Relaxed structures from a DFT study of gaseous IrH(CO)4; name: tetracarbonylhydridoiridium

They can include metastable forms and fragments. An ion may have rearranged or come apart. Learned potentials proposed many of the starting structures.

The neutral form of IrH(CO)4 (4 C, 1 H, 1 Ir and 4 O atoms, singlet), relaxed in ωB97X-D3(BJ):
10
pbc="F F F"
Ir -0.065 -0.015 0.153
H -0.698 -0.163 1.634
C 0.708 0.169 -1.652
O 1.154 0.276 -2.687
C -0.098 -1.959 0.179
O -0.135 -3.094 0.235
C 1.365 0.911 1.089
O 2.181 1.445 1.672
C -1.717 0.94 -0.222
O -2.695 1.491 -0.401

The cation of IrH(CO)4 (4 C, 1 H, 1 Ir and 4 O atoms, charge +1, doublet), relaxed in ωB97X-D3(BJ):
10
pbc="F F F"
Ir -0.067 0.339 0.169
H -0.695 0.487 1.635
C 0.745 0.392 -1.721
O 1.187 0.435 -2.748
C -0.196 -1.626 0.397
O -0.286 -2.731 0.567
C 1.651 0.579 1.121
O 2.602 0.705 1.702
C -1.934 0.632 -0.419
O -3.007 0.79 -0.704

The anion of IrH(CO)4 (4 C, 1 H, 1 Ir and 4 O atoms, charge -1, doublet), relaxed in ωB97X-D3(BJ):
10
pbc="F F F"
Ir -0.211 0.021 0.234
H -0.836 -0.19 1.737
C 0.68 0.261 -1.751
O 1.727 -0.106 -2.149
C -0.043 -1.873 0.086
O 0.061 -3.019 0.021
C 1.226 1.002 1.016
O 2.089 1.584 1.51
C -1.845 0.901 -0.238
O -2.849 1.42 -0.465
